Relaxed structures: P63/mmc Mg(0001) on Pm-3m BaMoO3(111)

13 cells of Mg(0001) on 4 of BaMoO3(111), with [52-70] along [10-1]; the film is strained by +0.6% and +0.6% in the plane and −0.1% along its normal. The learned potential PET-MAD placed the film on the substrate, for up to three pairs of terminations. DFT then relaxed up to 6 Å on each side of the interface, with the rest of the substrate held and the rest of the film rigid, and the same atoms of each slab alone.

The interface (Ba20Mg65Mo20O60), relaxed in r2SCAN+rVV10:
165
Lattice="11.3984 0 0 -5.6992 9.8713 0 0 0 38.4" pbc="T T F"
Ba 2.849 1.648 7.682
Ba 8.548 1.648 7.682
Ba -0.001 6.583 7.682
Ba 5.698 6.583 7.682
O 0 1.573 7.83
O 5.7 1.573 7.83
O -1.491 4.151 7.837
O 1.487 4.15 7.833
O 4.209 4.151 7.837
O 7.186 4.15 7.833
O -2.849 6.508 7.83
O 2.85 6.508 7.83
O -4.34 9.087 7.837
O -1.363 9.086 7.833
O 1.359 9.087 7.837
O 4.336 9.086 7.833
Mo 5.696 0.003 8.707
Mo 11.395 0.003 8.707
Mo 2.846 4.939 8.707
Mo 8.546 4.939 8.707
Ba -0.002 3.291 9.944
Ba 5.697 3.291 9.944
Ba -2.851 8.227 9.944
Ba 2.848 8.227 9.944
O 1.439 0.832 10.044
O 4.26 0.833 10.043
O 7.138 0.832 10.044
O 9.96 0.833 10.043
O 2.847 3.273 10.044
O 8.546 3.273 10.044
O -1.411 5.768 10.044
O 1.411 5.769 10.043
O 4.289 5.768 10.044
O 7.11 5.769 10.043
O -0.002 8.209 10.044
O 5.697 8.209 10.044
Mo 2.849 1.647 11.207
Mo 8.548 1.647 11.207
Mo -0.001 6.582 11.207
Mo 5.698 6.582 11.207
Ba 0 0 12.339
O 2.85 0 12.339
Ba 5.699 0 12.339
O 8.549 0 12.339
O -1.425 2.468 12.339
O 1.425 2.468 12.339
O 4.274 2.468 12.339
O 7.124 2.468 12.339
Ba -2.85 4.936 12.339
O 0 4.936 12.339
Ba 2.85 4.936 12.339
O 5.699 4.936 12.339
O -4.274 7.404 12.339
O -1.425 7.404 12.339
O 1.425 7.404 12.339
O 4.274 7.404 12.339
Mo -0.01 3.289 13.468
Mo 5.695 3.292 13.469
Mo -2.856 8.229 13.465
Mo 2.847 8.234 13.467
Ba 2.849 1.637 14.629
Ba 8.543 1.645 14.62
Ba -0.016 6.581 14.628
Ba 5.699 6.592 14.63
O -0.007 1.647 14.67
O 5.688 1.649 14.684
O -1.427 4.111 14.68
O 1.415 4.113 14.671
O 4.279 4.113 14.667
O 7.117 4.116 14.67
O -2.857 6.587 14.673
O 2.84 6.587 14.671
O -4.277 9.044 14.672
O 1.422 9.047 14.665
O 4.268 9.05 14.679
O -1.437 9.055 14.671
Mo 2.839 4.938 15.831
Mo 0.001 0.009 15.901
Mo 8.53 4.945 15.899
Mo -0.01 9.863 15.898
Ba -0.045 3.271 16.889
Ba 5.717 3.284 16.89
Ba -2.865 8.237 16.867
Ba 2.833 8.256 16.877
O 4.303 0.788 17.045
O 7.101 0.782 17.021
O 9.994 0.842 17.02
O 1.44 0.853 16.994
O 8.5 3.323 17.026
O -1.495 5.743 17.037
O 7.072 5.779 16.992
O -0.001 8.196 16.987
O 5.694 8.294 17.047
O 2.847 3.377 17.097
O 1.473 5.704 17.11
O 4.181 5.726 17.107
Mo 2.871 1.643 18.028
Mo 8.531 1.648 17.991
Mo -0.05 6.571 18.025
Mo 5.685 6.625 18.029
Mg 2.824 4.946 18.723
Mg -2.417 6.445 20.241
Mg 7.201 0.401 20.325
Mg -4.677 8.675 20.268
Mg -1.613 9.514 20.265
Mg 10.226 1.133 20.356
Mg 4.833 2.656 20.39
Mg 8.087 3.371 20.353
Mg -0.179 4.276 20.4
Mg 3.737 7.84 20.397
Mg 1.873 1.89 20.593
Mg 5.863 5.631 20.599
Mg 0.647 7.234 20.602
Mg -2.917 8.194 22.915
Mg 0.561 0.563 22.975
Mg 3.643 1.351 23.044
Mg 6.733 2.151 22.963
Mg -1.579 2.866 22.968
Mg 1.467 3.664 23.02
Mg 4.513 4.383 23.012
Mg 7.663 5.16 22.979
Mg -0.722 5.939 23.041
Mg 2.382 6.659 23.019
Mg 5.424 7.44 23.047
Mg 0.13 9.012 22.976
Mg 3.209 9.702 22.966
Mg 7.168 0.353 25.568
Mg 10.237 1.113 25.568
Mg 1.908 1.872 25.568
Mg 4.976 2.631 25.568
Mg 8.045 3.39 25.568
Mg -0.284 4.15 25.568
Mg 2.784 4.909 25.568
Mg 5.853 5.668 25.568
Mg -2.476 6.428 25.568
Mg 0.592 7.187 25.568
Mg 3.661 7.947 25.568
Mg -4.668 8.706 25.568
Mg -1.6 9.465 25.568
Mg 0.594 0.606 28.158
Mg 3.663 1.365 28.158
Mg 6.732 2.124 28.158
Mg -1.598 2.883 28.158
Mg 1.471 3.643 28.158
Mg 4.54 4.402 28.158
Mg 7.608 5.161 28.158
Mg -0.721 5.921 28.158
Mg 2.348 6.68 28.158
Mg 5.416 7.439 28.158
Mg -2.913 8.199 28.158
Mg 0.156 8.958 28.158
Mg 3.224 9.717 28.158
Mg 7.169 0.353 30.767
Mg 10.238 1.112 30.767
Mg 1.908 1.871 30.767
Mg 4.977 2.631 30.767
Mg 8.046 3.39 30.767
Mg -0.284 4.149 30.767
Mg 2.785 4.909 30.767
Mg 5.854 5.668 30.767
Mg -2.476 6.427 30.767
Mg 0.593 7.187 30.767
Mg 3.662 7.946 30.767
Mg -4.668 8.705 30.767
Mg -1.599 9.465 30.767

The strained slab of P63/mmc Mg(0001) alone (Mg65), relaxed in r2SCAN+rVV10:
65
Lattice="11.3984 0 0 -5.6992 9.8713 0 0 0 24" pbc="T T F"
Mg 7.169 0.343 6.806
Mg 10.239 1.103 6.806
Mg 1.908 1.861 6.807
Mg 4.977 2.621 6.804
Mg 8.046 3.381 6.806
Mg -0.283 4.14 6.805
Mg 2.784 4.899 6.808
Mg 5.855 5.659 6.8
Mg -2.475 6.417 6.806
Mg 0.594 7.177 6.808
Mg 3.663 7.938 6.807
Mg -4.667 8.696 6.806
Mg -1.598 9.455 6.807
Mg 0.597 0.596 9.416
Mg 3.665 1.358 9.414
Mg 6.734 2.116 9.414
Mg -1.595 2.876 9.415
Mg 1.474 3.635 9.416
Mg 4.544 4.393 9.418
Mg 7.612 5.154 9.415
Mg -0.717 5.912 9.414
Mg 2.351 6.674 9.417
Mg 5.419 7.431 9.414
Mg -2.909 8.191 9.415
Mg 0.159 8.952 9.417
Mg 3.228 9.711 9.416
Mg 7.173 0.344 12
Mg 10.242 1.103 12
Mg 1.912 1.863 12
Mg 4.981 2.622 12
Mg 8.05 3.381 12
Mg -0.28 4.141 12
Mg 2.789 4.9 12
Mg 5.858 5.659 12
Mg -2.472 6.419 12
Mg 0.597 7.178 12
Mg 3.666 7.937 12
Mg -4.664 8.697 12
Mg -1.595 9.456 12
Mg 0.598 0.596 14.591
Mg 3.667 1.356 14.591
Mg 6.736 2.115 14.591
Mg -1.594 2.874 14.591
Mg 1.475 3.634 14.591
Mg 4.544 4.393 14.591
Mg 7.613 5.152 14.591
Mg -0.717 5.912 14.591
Mg 2.352 6.671 14.591
Mg 5.421 7.43 14.591
Mg -2.909 8.19 14.591
Mg 0.16 8.949 14.591
Mg 3.229 9.708 14.591
Mg 7.173 0.343 17.2
Mg 10.242 1.103 17.2
Mg 1.913 1.862 17.2
Mg 4.981 2.621 17.2
Mg 8.05 3.381 17.2
Mg -0.28 4.14 17.2
Mg 2.789 4.899 17.2
Mg 5.858 5.659 17.2
Mg -2.471 6.418 17.2
Mg 0.597 7.177 17.2
Mg 3.666 7.937 17.2
Mg -4.663 8.696 17.2
Mg -1.595 9.455 17.2

The interface (Ba20Mg65Mo20O60), relaxed in r2SCAN+rVV10:
165
Lattice="11.3984 0 0 -5.6992 9.8713 0 0 0 38.4" pbc="T T F"
Mo 0.001 0.009 7.203
Mo 5.7 0.009 7.203
Mo -2.849 4.945 7.203
Mo 2.85 4.945 7.203
O 1.504 0.875 7.823
O 4.192 0.875 7.813
O 7.203 0.875 7.823
O 9.892 0.875 7.813
O 2.852 3.211 7.828
O 8.552 3.211 7.828
O -1.345 5.811 7.823
O 1.343 5.811 7.813
O 4.354 5.811 7.823
O 7.042 5.811 7.813
O 0.003 8.147 7.828
O 5.702 8.147 7.828
Ba -0.001 3.296 8.128
Ba 5.698 3.296 8.128
Ba -2.85 8.231 8.128
Ba 2.849 8.231 8.128
Mo 2.847 1.65 9.082
Mo 8.546 1.65 9.082
Mo -0.003 6.586 9.082
Mo 5.697 6.586 9.082
O -1.415 2.474 10.284
O 1.415 2.476 10.286
O 4.285 2.474 10.284
O 7.115 2.476 10.286
O 0.001 4.927 10.283
O 5.7 4.927 10.283
O -4.264 7.41 10.284
O -1.434 7.411 10.286
O 1.435 7.41 10.284
O 4.265 7.411 10.286
O -2.848 9.862 10.283
O 2.851 9.862 10.283
Ba -0.001 0.001 10.409
Ba 5.698 0.001 10.409
Ba -2.851 4.936 10.409
Ba 2.849 4.936 10.409
Mo -0.001 3.291 11.494
Mo 5.698 3.291 11.494
Mo -2.85 8.227 11.494
Mo 2.849 8.227 11.494
O -0.002 1.643 12.629
O 5.696 1.654 12.629
O -1.433 4.12 12.624
O 1.426 4.119 12.624
O 4.277 4.118 12.637
O 7.115 4.118 12.635
O -2.869 6.588 12.633
O 2.861 6.59 12.634
O -4.278 9.05 12.628
O -1.428 9.054 12.625
O 1.422 9.054 12.626
O 4.269 9.051 12.626
Ba 2.844 1.651 12.675
Ba 8.543 1.651 12.675
Ba -0.004 6.582 12.667
Ba 5.693 6.58 12.686
Mo 5.697 0.011 13.765
Mo 2.858 4.935 13.779
Mo 8.535 4.937 13.775
Mo 5.695 9.867 13.777
O 1.411 0.81 14.925
O 4.285 0.827 14.918
O 7.109 0.828 14.925
O 9.979 0.813 14.915
O 2.841 3.292 14.922
O 8.554 3.296 14.915
O -1.444 5.764 14.909
O 1.441 5.763 14.91
O 0.002 8.238 14.915
O 5.688 8.228 14.92
Ba 0.001 3.288 15.049
O 4.278 5.714 14.99
O 7.116 5.715 14.981
Ba 5.698 3.312 15.116
Ba -2.854 8.237 15.061
Ba 2.848 8.236 15.065
Mo -0.002 6.61 16.233
Mo 2.854 1.647 16.259
Mo 8.547 1.65 16.258
Mo 5.69 6.624 16.275
O 2.868 0.083 17.131
O 8.542 0.086 17.132
O 1.489 2.423 17.133
O 4.208 2.437 17.144
O 9.918 2.427 17.118
O 7.203 2.453 17.139
O -0.003 5.026 17.101
O -1.356 7.379 17.121
O 1.353 7.369 17.134
O 4.328 7.41 17.141
O 7.057 7.421 17.121
Ba -2.769 4.944 17.33
Ba 0.001 0.022 17.404
Ba 5.702 0.009 17.395
Ba 2.759 4.929 17.357
O 5.707 5.138 17.465
Mg 5.72 5.282 19.489
Mg 4.851 2.334 20.739
Mg -0.384 3.839 20.732
Mg 0.471 6.869 20.722
Mg 3.58 7.61 20.652
Mg 1.79 1.559 20.809
Mg 7.892 3.085 20.792
Mg 7.054 0.034 20.941
Mg 10.111 0.81 20.928
Mg -2.664 6.082 20.924
Mg 6.587 8.32 20.87
Mg -1.743 9.145 20.862
Mg 2.757 4.614 20.994
Mg 0.056 2.096 23.446
Mg 6.159 3.634 23.38
Mg -2.151 4.349 23.449
Mg 0.913 5.123 23.438
Mg 4.02 5.905 23.45
Mg -1.263 7.402 23.435
Mg 1.811 8.132 23.422
Mg -3.478 9.675 23.447
Mg 5.287 0.575 23.464
Mg 8.355 1.339 23.468
Mg 3.122 2.829 23.462
Mg 7.052 6.635 23.476
Mg 4.859 8.915 23.456
Mg 7.054 0.056 26.037
Mg 10.123 0.815 26.037
Mg 1.793 1.575 26.037
Mg 4.862 2.334 26.037
Mg 7.931 3.093 26.037
Mg -0.399 3.853 26.037
Mg 2.67 4.612 26.037
Mg 5.739 5.371 26.037
Mg -2.591 6.131 26.037
Mg 0.478 6.89 26.037
Mg 3.547 7.649 26.037
Mg -4.783 8.409 26.037
Mg -1.714 9.168 26.037
Mg 5.3 0.56 28.628
Mg 8.369 1.32 28.628
Mg 0.04 2.079 28.628
Mg 3.109 2.838 28.628
Mg 6.177 3.598 28.628
Mg -2.152 4.357 28.628
Mg 0.917 5.116 28.628
Mg 3.985 5.876 28.628
Mg 7.054 6.635 28.628
Mg -1.276 7.394 28.628
Mg 1.793 8.154 28.628
Mg 4.862 8.913 28.628
Mg -3.467 9.672 28.628
Mg 7.054 0.055 31.236
Mg 10.123 0.815 31.236
Mg 1.793 1.574 31.236
Mg 4.862 2.333 31.236
Mg 7.931 3.092 31.236
Mg -0.399 3.852 31.236
Mg 2.67 4.611 31.236
Mg 5.738 5.37 31.236
Mg -2.591 6.13 31.236
Mg 0.478 6.889 31.236
Mg 3.546 7.649 31.236
Mg -4.783 8.408 31.236
Mg -1.714 9.167 31.236
